Relaxed structures from a DFT study of these cases:
- H2O adsorbed on a full inhibitor layer of methanesulfonic acid (bound by MeSO3H → CH3SO3* + ½ H2; 5.4 per nm²) on bare Cu(111)
- the reaction CH3O3S* + H2O → MeSO3H + OH* at a full inhibitor layer of methanesulfonic acid (bound by MeSO3H → CH3SO3* + ½ H2; 5.4 per nm²) on bare Cu(111)

They can include metastable forms and reference structures, such as a clean host or a free molecule. Learned potentials proposed many of the starting structures, and made any amorphous part.

A slab (C8Cu108H26O25S8), relaxed in r2SCAN+rVV10 with the first 54 atoms held:
175
Lattice="13.0813 0 0 -6.5407 11.3288 0 0 0 27.5" pbc="T T F"
Cu 2.907 0 6
Cu 7.267 0 6
Cu 11.628 0 6
Cu 0.727 1.259 6
Cu 5.087 1.259 6
Cu 9.448 1.259 6
Cu -1.454 2.518 6
Cu 2.907 2.518 6
Cu 7.267 2.518 6
Cu 0.727 3.776 6
Cu 5.087 3.776 6
Cu 9.448 3.776 6
Cu -1.454 5.035 6
Cu 2.907 5.035 6
Cu 7.267 5.035 6
Cu -3.634 6.294 6
Cu 0.727 6.294 6
Cu 5.087 6.294 6
Cu -1.454 7.553 6
Cu 2.907 7.553 6
Cu 7.267 7.553 6
Cu -3.634 8.811 6
Cu 0.727 8.811 6
Cu 5.087 8.811 6
Cu -5.814 10.07 6
Cu -1.453 10.07 6
Cu 2.907 10.07 6
Cu 1.454 0 8.055
Cu 5.814 0 8.055
Cu 10.174 0 8.055
Cu -0.727 1.259 8.055
Cu 3.634 1.259 8.055
Cu 7.994 1.259 8.055
Cu 1.454 2.518 8.055
Cu 5.814 2.518 8.055
Cu 10.174 2.518 8.055
Cu -0.727 3.776 8.055
Cu 3.634 3.776 8.055
Cu 7.994 3.776 8.055
Cu -2.907 5.035 8.055
Cu 1.454 5.035 8.055
Cu 5.814 5.035 8.055
Cu -0.727 6.294 8.055
Cu 3.634 6.294 8.055
Cu 7.994 6.294 8.055
Cu -2.907 7.553 8.055
Cu 1.454 7.553 8.055
Cu 5.814 7.553 8.055
Cu -5.087 8.811 8.055
Cu -0.727 8.811 8.055
Cu 3.634 8.811 8.055
Cu -2.907 10.07 8.055
Cu 1.454 10.07 8.055
Cu 5.814 10.07 8.055
Cu 6.529 1.247 10.121
Cu 10.891 1.238 10.125
Cu 2.174 1.256 10.087
Cu -0.014 2.505 10.121
Cu 4.347 2.509 10.111
Cu 8.706 2.496 10.091
Cu 10.885 3.747 10.126
Cu 2.167 3.768 10.101
Cu 6.53 3.757 10.12
Cu -0.015 5.007 10.117
Cu 4.35 5.017 10.122
Cu 8.712 5.014 10.12
Cu -2.195 6.263 10.129
Cu 2.181 6.275 10.117
Cu 6.532 6.287 10.127
Cu -0.018 7.516 10.087
Cu 4.34 7.53 10.084
Cu 8.708 7.516 10.142
Cu -2.195 8.778 10.111
Cu 2.181 8.797 10.091
Cu 6.549 8.787 10.1
Cu -4.366 10.051 10.066
Cu -0.016 10.061 10.093
Cu 4.337 10.066 10.094
Cu -2.175 11.307 10.083
Cu 2.163 11.313 10.124
Cu 6.529 11.312 10.105
Cu 0.706 8.788 12.041
Cu 5.086 8.798 12.043
Cu -3.626 11.323 12.044
Cu 0.77 1.228 12.097
Cu 9.442 1.229 12.131
Cu 5.042 1.26 12.115
Cu 2.895 2.494 12.139
Cu 7.246 2.486 12.147
Cu 5.071 3.74 12.146
Cu 9.427 3.735 12.13
Cu -1.472 4.956 12.147
Cu 7.253 5.021 12.113
Cu 0.743 6.271 12.095
Cu 5.042 6.32 12.113
Cu -1.468 7.535 12.134
Cu 2.888 7.557 12.135
Cu -3.655 8.799 12.109
Cu -1.485 10.014 12.114
Cu 7.266 10.055 12.099
Cu 0.708 11.292 12.143
Cu 5.078 11.259 12.142
Cu 11.623 2.477 12.161
Cu 0.724 3.747 12.156
Cu 2.904 5.009 12.161
Cu 9.432 6.267 12.182
Cu 7.231 7.562 12.226
Cu 2.891 10.06 12.153
O 8.638 2.456 13.797
O 2.237 3.706 13.809
O -4.509 9.861 13.851
O 0.839 1.182 14.137
O 0.764 6.131 14.112
O 5.032 6.306 14.138
O 2.81 7.677 14.098
O 2.881 10.086 14.144
O 7.023 0.014 14.176
O 4.868 1.147 14.158
O 11.732 2.283 14.19
O 5.018 3.869 14.224
O -1.374 5.007 14.23
O 7.11 5.037 14.162
O 9.383 6.121 14.197
O -1.267 7.451 14.158
O -1.586 10.05 14.178
O 5.333 11.196 14.189
H 8.463 5.896 14.444
O 7.302 7.888 14.399
H 9.924 5.371 14.509
S -0.552 1.12 14.621
S 5.703 5.098 14.631
S -0.608 6.211 14.614
S -0.921 11.29 14.606
S 2.662 8.864 14.955
S -5.09 9.053 14.985
S 8.566 2.614 15.328
S 2.127 3.819 15.345
H -2.942 8.095 15.271
H 10.106 0.818 15.413
H 4.947 8.812 15.53
H 2.635 1.526 15.569
O 9.395 3.724 15.741
O 1.44 8.898 15.728
H 4.074 2.562 15.793
O 7.191 2.635 15.778
O 0.753 3.635 15.753
O 2.775 5.015 15.826
H 8.49 0.351 15.928
C -3.705 8.501 15.926
O 7.183 9.831 15.889
C 9.247 1.126 15.993
C 3.019 2.442 16.011
C 4.012 8.775 16.085
C -0.521 1.131 16.393
C 5.764 5.241 16.375
C -0.56 6.31 16.36
C -0.91 11.286 16.36
H -3.34 9.371 16.468
H 6.255 6.193 16.576
H 0.005 7.211 16.594
H -4.074 7.748 16.623
H 3.907 7.833 16.621
H 12.002 0.266 16.735
H 6.126 0.875 16.674
H 0.515 1.05 16.704
H -0.952 2.074 16.714
H 6.341 4.399 16.748
H 4.733 5.241 16.722
H -0.064 5.411 16.716
H -1.591 6.365 16.708
H -0.355 10.398 16.663
H -1.942 11.256 16.703
H 3.937 9.619 16.77
H 9.51 1.351 17.026
H 2.822 2.479 17.083

A slab (C8Cu108H26O25S8), relaxed in r2SCAN+rVV10 with the first 54 atoms held:
175
Lattice="13.0813 0 0 -6.5407 11.3288 0 0 0 27.5" pbc="T T F"
Cu 2.907 0 6
Cu 7.267 0 6
Cu 11.628 0 6
Cu 0.727 1.259 6
Cu 5.087 1.259 6
Cu 9.448 1.259 6
Cu -1.454 2.518 6
Cu 2.907 2.518 6
Cu 7.267 2.518 6
Cu 0.727 3.776 6
Cu 5.087 3.776 6
Cu 9.448 3.776 6
Cu -1.454 5.035 6
Cu 2.907 5.035 6
Cu 7.267 5.035 6
Cu -3.634 6.294 6
Cu 0.727 6.294 6
Cu 5.087 6.294 6
Cu -1.454 7.553 6
Cu 2.907 7.553 6
Cu 7.267 7.553 6
Cu -3.634 8.811 6
Cu 0.727 8.811 6
Cu 5.087 8.811 6
Cu -5.814 10.07 6
Cu -1.453 10.07 6
Cu 2.907 10.07 6
Cu 1.454 0 8.055
Cu 5.814 0 8.055
Cu 10.174 0 8.055
Cu -0.727 1.259 8.055
Cu 3.634 1.259 8.055
Cu 7.994 1.259 8.055
Cu 1.454 2.518 8.055
Cu 5.814 2.518 8.055
Cu 10.174 2.518 8.055
Cu -0.727 3.776 8.055
Cu 3.634 3.776 8.055
Cu 7.994 3.776 8.055
Cu -2.907 5.035 8.055
Cu 1.454 5.035 8.055
Cu 5.814 5.035 8.055
Cu -0.727 6.294 8.055
Cu 3.634 6.294 8.055
Cu 7.994 6.294 8.055
Cu -2.907 7.553 8.055
Cu 1.454 7.553 8.055
Cu 5.814 7.553 8.055
Cu -5.087 8.811 8.055
Cu -0.727 8.811 8.055
Cu 3.634 8.811 8.055
Cu -2.907 10.07 8.055
Cu 1.454 10.07 8.055
Cu 5.814 10.07 8.055
Cu 6.526 1.248 10.125
Cu 10.882 1.238 10.131
Cu 2.165 1.258 10.1
Cu -0.014 2.501 10.127
Cu 4.344 2.508 10.114
Cu 8.706 2.492 10.099
Cu 10.89 3.749 10.117
Cu 2.169 3.768 10.102
Cu 6.531 3.754 10.122
Cu -0.01 5.006 10.115
Cu 4.354 5.015 10.127
Cu 8.71 5.014 10.104
Cu -2.188 6.267 10.115
Cu 2.186 6.274 10.12
Cu 6.533 6.285 10.133
Cu -0.013 7.517 10.087
Cu 4.344 7.523 10.095
Cu 8.702 7.526 10.121
Cu -2.194 8.78 10.105
Cu 2.183 8.789 10.089
Cu 6.545 8.791 10.102
Cu -4.369 10.057 10.065
Cu -0.013 10.061 10.091
Cu 4.338 10.062 10.086
Cu -2.177 11.31 10.084
Cu 2.163 11.32 10.127
Cu 6.528 11.317 10.111
Cu 2.909 -0.001 12.049
Cu 0.708 8.785 12.043
Cu 5.082 8.791 12.05
Cu 0.76 1.23 12.138
Cu 5.039 1.263 12.126
Cu 2.891 2.492 12.148
Cu 5.079 3.733 12.149
Cu 9.437 3.75 12.109
Cu -1.463 4.97 12.141
Cu 7.269 5.009 12.118
Cu 0.746 6.268 12.094
Cu 5.056 6.301 12.138
Cu 9.431 6.285 12.122
Cu -1.462 7.536 12.13
Cu -3.659 8.806 12.095
Cu -1.491 10.013 12.101
Cu 2.884 10.054 12.116
Cu 7.262 10.059 12.104
Cu 0.699 11.296 12.138
Cu 5.068 11.257 12.126
Cu 9.434 1.241 12.176
Cu 7.259 2.487 12.16
Cu 11.62 2.492 12.154
Cu 0.724 3.747 12.155
Cu 2.909 5.003 12.163
Cu 2.895 7.541 12.155
Cu 7.229 7.558 12.215
O 2.235 3.69 13.819
O 8.71 2.449 13.86
O -4.567 9.872 13.863
O 0.786 6.138 14.117
O 9.403 6.221 14.134
O 2.946 7.679 14.122
O -1.626 10.041 14.142
O 2.792 10.085 14.061
O 5.23 11.19 14.149
O 0.451 11.323 14.141
O 4.84 1.131 14.176
O 0.735 1.169 14.196
O 11.654 2.293 14.172
O 5.084 3.803 14.227
O 7.192 4.959 14.212
O 5.113 6.238 14.167
O -1.233 7.489 14.173
O -1.381 5.065 14.3
O 7.313 7.84 14.349
H -2.966 5.59 14.366
H 8.528 5.845 14.371
S 12.404 1.104 14.625
S -0.57 6.262 14.644
S -0.943 11.265 14.594
S 5.771 5.024 14.652
S 2.611 8.886 14.909
S -5.133 9.018 14.966
H -2.934 8.178 15.28
S 8.61 2.246 15.382
S 2.124 3.815 15.353
H 2.528 1.506 15.597
O 1.324 8.824 15.564
H 10.536 3.602 15.671
H 4.829 9.046 15.673
O 9.259 1.029 15.797
O 7.244 2.433 15.826
H 4.016 2.485 15.794
O 0.739 3.694 15.756
O 2.815 4.989 15.827
C -3.737 8.517 15.925
O 7.091 9.73 15.877
C 2.958 2.409 16.024
H 8.999 4.505 15.952
C 9.539 3.574 16.104
C 3.853 8.99 16.151
C -0.904 11.2 16.344
C 12.342 1.102 16.374
C 5.802 5.125 16.4
C -0.488 6.386 16.389
H -3.441 9.393 16.497
H 11.286 1.022 16.629
H 6.321 6.051 16.643
H 0.119 7.266 16.595
H -4.077 7.728 16.596
H -0.362 10.289 16.596
H 12.907 0.238 16.71
H 6.173 0.756 16.68
H -0.301 2.043 16.697
H 4.763 5.156 16.724
H 3.655 9.894 16.724
H -1.931 11.184 16.704
H 6.33 4.245 16.761
H -0.024 5.473 16.752
H -1.509 6.501 16.753
H 3.763 8.097 16.768
H 2.773 2.462 17.097
H 9.583 3.346 17.169

A slab (C8Cu108H24O24S8), relaxed in r2SCAN+rVV10 with the first 54 atoms held:
172
Lattice="13.0813 0 0 -6.5407 11.3288 0 0 0 27.5" pbc="T T F"
Cu 2.907 0 6
Cu 7.267 0 6
Cu 11.628 0 6
Cu 0.727 1.259 6
Cu 5.087 1.259 6
Cu 9.448 1.259 6
Cu -1.454 2.518 6
Cu 2.907 2.518 6
Cu 7.267 2.518 6
Cu 0.727 3.776 6
Cu 5.087 3.776 6
Cu 9.448 3.776 6
Cu -1.454 5.035 6
Cu 2.907 5.035 6
Cu 7.267 5.035 6
Cu -3.634 6.294 6
Cu 0.727 6.294 6
Cu 5.087 6.294 6
Cu -1.454 7.553 6
Cu 2.907 7.553 6
Cu 7.267 7.553 6
Cu -3.634 8.811 6
Cu 0.727 8.811 6
Cu 5.087 8.811 6
Cu -5.814 10.07 6
Cu -1.453 10.07 6
Cu 2.907 10.07 6
Cu 1.454 0 8.055
Cu 5.814 0 8.055
Cu 10.174 0 8.055
Cu -0.727 1.259 8.055
Cu 3.634 1.259 8.055
Cu 7.994 1.259 8.055
Cu 1.454 2.518 8.055
Cu 5.814 2.518 8.055
Cu 10.174 2.518 8.055
Cu -0.727 3.776 8.055
Cu 3.634 3.776 8.055
Cu 7.994 3.776 8.055
Cu -2.907 5.035 8.055
Cu 1.454 5.035 8.055
Cu 5.814 5.035 8.055
Cu -0.727 6.294 8.055
Cu 3.634 6.294 8.055
Cu 7.994 6.294 8.055
Cu -2.907 7.553 8.055
Cu 1.454 7.553 8.055
Cu 5.814 7.553 8.055
Cu -5.087 8.811 8.055
Cu -0.727 8.811 8.055
Cu 3.634 8.811 8.055
Cu -2.907 10.07 8.055
Cu 1.454 10.07 8.055
Cu 5.814 10.07 8.055
Cu 8.717 0.001 10.105
Cu 2.165 1.23 10.126
Cu 6.546 1.249 10.107
Cu 10.886 1.242 10.127
Cu -0.008 2.497 10.137
Cu 4.355 2.506 10.092
Cu 8.707 2.502 10.103
Cu 10.885 3.749 10.095
Cu 2.167 3.761 10.101
Cu 6.532 3.759 10.14
Cu -0.013 4.992 10.088
Cu 4.344 5.015 10.129
Cu 8.702 5.03 10.132
Cu -2.203 6.27 10.107
Cu 2.187 6.268 10.106
Cu 6.526 6.284 10.137
Cu -0.013 7.527 10.063
Cu 4.34 7.531 10.092
Cu 8.703 7.514 10.122
Cu -2.186 8.793 10.074
Cu 2.18 8.799 10.076
Cu 6.56 8.795 10.111
Cu -4.373 10.076 10.118
Cu -0.006 10.053 10.094
Cu 4.344 10.065 10.089
Cu -2.197 11.314 10.11
Cu 6.529 11.307 10.134
Cu 0.703 6.248 12.041
Cu -3.628 8.795 12.049
Cu 5.068 8.799 12.046
Cu 5.107 1.273 12.074
Cu 2.906 2.486 12.087
Cu 11.588 2.507 12.135
Cu 5.045 3.751 12.138
Cu 9.432 3.776 12.104
Cu -1.451 4.974 12.086
Cu 5.027 6.333 12.123
Cu -1.456 7.547 12.074
Cu 2.889 7.544 12.141
Cu 0.71 8.752 12.057
Cu -1.454 10.018 12.093
Cu 2.907 10.07 12.109
Cu 0.723 11.281 12.114
Cu 5.053 11.266 12.13
Cu 0.745 1.241 12.159
Cu 9.425 1.259 12.177
Cu 7.268 2.506 12.183
Cu 0.722 3.741 12.178
Cu 2.872 5.019 12.188
Cu 7.271 5.024 12.158
Cu 9.442 6.281 12.224
Cu 7.264 7.55 12.194
Cu 7.276 10.046 12.179
Cu -3.626 11.317 12.223
O 8.49 2.262 13.872
O 1.915 4.059 13.867
O 1.705 7.913 13.851
O 1.937 10.316 13.934
O 5.484 1.166 14.036
O -1.207 5.053 14.078
O 5.007 6.315 14.141
O -1.172 7.488 14.07
O -1.3 10.071 14.107
O 0.566 1.326 14.18
O 11.473 2.387 14.174
O 4.928 3.89 14.179
O 7.083 4.987 14.177
O 7.438 7.62 14.194
O -5.572 10.028 14.165
O 5.05 11.295 14.153
O 3.292 0.164 14.402
O -3.273 6.298 14.381
S 4.739 0.032 14.618
S 12.242 1.209 14.615
S 5.677 5.085 14.61
S -1.821 6.281 14.611
H 4.219 8.881 14.733
S 1.876 9.085 14.795
S 7.446 8.835 15.032
H -3.276 8.825 15.224
S 8.442 2.187 15.415
S 1.87 4.203 15.4
C 3.461 8.887 15.513
H 3.796 2.849 15.631
H 10.353 3.559 15.586
H 8.826 4.498 15.593
H 2.274 1.911 15.679
O 2.557 5.413 15.79
O 0.884 9.135 15.826
O 9.152 1.019 15.879
O 7.093 2.352 15.902
O 0.529 4.033 15.907
C -4.111 8.822 15.923
C 2.78 2.814 16.012
C 9.334 3.611 15.962
H 3.455 7.935 16.04
O 6.398 8.873 16.021
H 3.621 9.734 16.177
C 5.101 0.037 16.334
C -1.48 6.322 16.332
C 12.253 1.15 16.362
C 5.682 5.169 16.357
H -0.4 6.231 16.433
H -0.36 11.267 16.421
H -4.106 7.924 16.538
H -4.108 9.717 16.542
H 12.788 0.24 16.634
H 6.217 6.083 16.616
H 11.212 1.101 16.678
H -0.326 2.052 16.706
H 6.183 4.273 16.719
H 4.64 5.231 16.669
H -1.83 7.276 16.716
H 4.767 0.983 16.753
H -1.975 5.48 16.81
H -1.944 10.515 16.786
H 2.755 2.904 17.098
H 9.31 3.564 17.051

A slab (C7Cu108H22O22S7), relaxed in r2SCAN+rVV10 with the first 54 atoms held:
166
Lattice="13.0813 0 0 -6.5407 11.3288 0 0 0 27.5" pbc="T T F"
Cu 2.907 0 6
Cu 7.267 0 6
Cu 11.628 0 6
Cu 0.727 1.259 6
Cu 5.087 1.259 6
Cu 9.448 1.259 6
Cu -1.454 2.518 6
Cu 2.907 2.518 6
Cu 7.267 2.518 6
Cu 0.727 3.776 6
Cu 5.087 3.776 6
Cu 9.448 3.776 6
Cu -1.454 5.035 6
Cu 2.907 5.035 6
Cu 7.267 5.035 6
Cu -3.634 6.294 6
Cu 0.727 6.294 6
Cu 5.087 6.294 6
Cu -1.454 7.552 6
Cu 2.907 7.552 6
Cu 7.267 7.552 6
Cu -3.634 8.811 6
Cu 0.727 8.811 6
Cu 5.087 8.811 6
Cu -5.814 10.07 6
Cu -1.454 10.07 6
Cu 2.907 10.07 6
Cu 1.454 0 8.056
Cu 5.814 0 8.056
Cu 10.174 0 8.056
Cu -0.727 1.259 8.056
Cu 3.634 1.259 8.056
Cu 7.994 1.259 8.056
Cu 1.454 2.518 8.056
Cu 5.814 2.518 8.056
Cu 10.174 2.518 8.056
Cu -0.727 3.776 8.056
Cu 3.634 3.776 8.056
Cu 7.994 3.776 8.056
Cu -2.907 5.035 8.056
Cu 1.454 5.035 8.056
Cu 5.814 5.035 8.056
Cu -0.727 6.294 8.056
Cu 3.634 6.294 8.056
Cu 7.994 6.294 8.056
Cu -2.907 7.552 8.056
Cu 1.454 7.552 8.056
Cu 5.814 7.552 8.056
Cu -5.087 8.811 8.056
Cu -0.727 8.811 8.056
Cu 3.634 8.811 8.056
Cu -2.907 10.07 8.056
Cu 1.454 10.07 8.056
Cu 5.814 10.07 8.056
Cu 2.175 1.237 10.144
Cu 10.896 1.24 10.114
Cu 6.541 1.253 10.108
Cu -0.005 2.498 10.133
Cu 4.345 2.52 10.111
Cu 8.717 2.486 10.11
Cu 2.163 3.756 10.104
Cu 6.525 3.761 10.144
Cu 10.884 3.755 10.123
Cu -0.018 5.006 10.142
Cu 4.337 5.021 10.123
Cu 8.69 5.001 10.108
Cu -2.182 6.268 10.09
Cu 2.155 6.254 10.106
Cu 6.529 6.277 10.121
Cu -0.022 7.521 10.089
Cu 4.358 7.529 10.058
Cu 8.714 7.532 10.071
Cu -2.196 8.801 10.098
Cu 2.181 8.802 10.071
Cu 6.558 8.806 10.109
Cu -4.366 10.072 10.144
Cu -0.015 10.069 10.08
Cu 4.347 10.059 10.09
Cu -2.192 11.321 10.118
Cu 2.174 11.306 10.08
Cu 6.538 11.309 10.137
Cu 0.732 8.767 12.038
Cu 9.446 1.219 12.128
Cu 5.091 1.299 12.084
Cu 2.901 2.497 12.133
Cu 11.591 2.498 12.134
Cu 9.418 3.749 12.15
Cu 9.446 6.24 12.055
Cu 5.033 6.34 12.108
Cu 2.891 7.526 12.059
Cu 7.265 7.531 12.115
Cu -1.495 7.552 12.102
Cu -3.638 8.776 12.101
Cu 5.089 8.776 12.057
Cu -1.435 10.015 12.109
Cu 5.076 11.237 12.121
Cu 0.68 11.297 12.111
Cu 0.752 1.229 12.166
Cu 7.255 2.522 12.168
Cu 0.694 3.756 12.165
Cu 5.06 3.785 12.163
Cu -1.495 4.99 12.158
Cu 2.875 5.035 12.166
Cu 7.274 5.047 12.185
Cu 0.727 6.307 12.156
Cu 2.93 9.931 12.165
Cu 7.273 10.041 12.215
Cu -3.604 11.302 12.231
O 2.15 11.204 13.403
O 2.052 3.842 13.787
O 8.393 2.771 13.913
O 8.427 7.713 13.874
O 5.474 1.282 14.078
O 4.958 6.457 14.122
O -0.965 10.169 14.147
O 0.561 1.254 14.2
O 11.469 2.343 14.174
O 5.018 4.024 14.189
O -1.51 5.132 14.218
O 7.097 5.279 14.245
O 0.521 6.506 14.195
O -1.68 7.552 14.171
O 5.045 11.242 14.156
H 8.831 0.172 14.331
O -5.531 9.922 14.266
O -3.097 11.317 14.43
S 4.894 0.052 14.644
S 12.23 1.158 14.615
S 5.675 5.27 14.639
S -0.882 6.399 14.628
S 7.871 8.645 14.919
S 1.955 4.012 15.319
S 8.384 2.509 15.405
H -2.944 9.018 15.454
H 2.42 1.734 15.626
H 3.906 2.744 15.589
O 9.005 1.215 15.693
H 10.42 3.679 15.654
O 2.595 5.232 15.735
O 6.801 8.093 15.702
O 0.59 3.822 15.76
H 8.973 4.726 15.795
C 2.886 2.658 15.958
O 7.079 2.674 15.997
C -3.858 8.905 16.027
C 9.422 3.772 16.074
C 5.247 0.109 16.367
C 12.198 1.104 16.365
C 5.594 5.338 16.385
C -0.874 6.455 16.382
H 6.327 0.217 16.46
H 4.536 5.369 16.637
H -4.083 9.792 16.616
H 12.735 0.203 16.658
H 11.15 1.048 16.655
H -0.396 2.009 16.722
H -0.266 5.62 16.721
H 6.1 6.254 16.675
H -1.905 6.366 16.722
H -0.44 7.41 16.673
H -3.812 8.023 16.664
H 4.754 0.977 16.795
H 6.091 4.444 16.754
H -1.646 10.513 16.819
H 2.847 2.759 17.043
H 9.42 3.639 17.155
